Relaxed surfaces of Bi2Ir2O7 (Fd-3m)

Miller indices refer to the conventional cell with roughly a = 10.3 Å. A slab's termination, or an adsorbate's site, needn't be the most stable one. Unless it was free, the lattice is the bulk crystal's, which may come from another functional.

A (111) slab with H added as an adsorbate (8 Bi, 1 H, 8 Ir and 28 O atoms), relaxed in r2SCAN with the first 32 atoms held:
45
Lattice="7.3069 0 0 -3.6535 6.328 0 0 0 24.9006" pbc="T T F"
O -0.355 1.904 6.101
O 4.009 1.904 6.101
O 1.827 5.684 6.101
Bi 1.827 3.164 6.307
Ir 3.714 0.035 6.598
Ir 7.246 0.035 6.598
Ir 5.48 3.094 6.598
O 1.827 0.729 7.005
O -0.282 4.382 7.005
O 3.936 4.382 7.005
O 1.827 3.164 8.414
O 3.935 0.163 8.515
O 7.025 0.163 8.515
O 5.48 2.839 8.515
Bi 1.827 1.055 9.446
Ir 5.48 1.055 9.446
Bi 0 4.219 9.446
Bi 3.653 4.219 9.446
O -1.827 5.273 10.192
O -0.322 1.923 10.455
O 3.976 1.923 10.455
O 1.827 5.645 10.455
O 1.827 1.427 11.946
O 0.322 4.033 11.946
O 3.331 4.033 11.946
Ir 0 2.109 12.429
Ir 3.653 2.109 12.429
Bi -1.827 5.273 12.429
Ir 1.827 5.273 12.429
O 3.976 0.186 12.912
O 6.985 0.186 12.912
O 5.48 2.792 12.912
O 0.328 2.308 14.375
O 3.378 2.27 14.376
O 1.832 4.892 14.375
O -1.888 5.3 14.623
Bi 7.192 0.026 15.383
Bi 3.577 0.144 15.441
Ir 1.883 3.132 15.357
Bi 5.345 3.144 15.427
O 5.392 1.097 16.253
O 1.875 1.403 16.294
O 3.381 4.018 16.284
O 0.409 3.984 16.471
H 0.629 3.851 17.401

A (111) slab (8 Bi, 8 Ir and 28 O atoms), relaxed in r2SCAN with the first 32 atoms held:
44
Lattice="7.3069 0 0 -3.6535 6.328 0 0 0 24.9006" pbc="T T F"
O -0.355 1.904 6.101
O 4.009 1.904 6.101
O 1.827 5.684 6.101
Bi 1.827 3.164 6.307
Ir 3.714 0.035 6.598
Ir 7.246 0.035 6.598
Ir 5.48 3.094 6.598
O 1.827 0.729 7.005
O -0.282 4.382 7.005
O 3.936 4.382 7.005
O 1.827 3.164 8.414
O 3.935 0.163 8.515
O 7.025 0.163 8.515
O 5.48 2.839 8.515
Bi 1.827 1.055 9.446
Ir 5.48 1.055 9.446
Bi 0 4.219 9.446
Bi 3.653 4.219 9.446
O -1.827 5.273 10.192
O -0.322 1.923 10.455
O 3.976 1.923 10.455
O 1.827 5.645 10.455
O 1.827 1.427 11.946
O 0.322 4.033 11.946
O 3.331 4.033 11.946
Ir 0 2.109 12.429
Ir 3.653 2.109 12.429
Bi -1.827 5.273 12.429
Ir 1.827 5.273 12.429
O 3.976 0.186 12.912
O 6.985 0.186 12.912
O 5.48 2.792 12.912
O 0.311 2.323 14.37
O 3.313 2.272 14.37
O 1.857 4.898 14.37
O -1.828 5.274 14.622
Ir 1.826 3.164 15.401
Bi 3.559 0.236 15.456
Bi -1.575 3.127 15.456
Bi 3.496 6.128 15.457
O 5.479 1.055 16.203
O 1.876 1.477 16.339
O 0.342 3.964 16.34
O 3.263 4.049 16.34
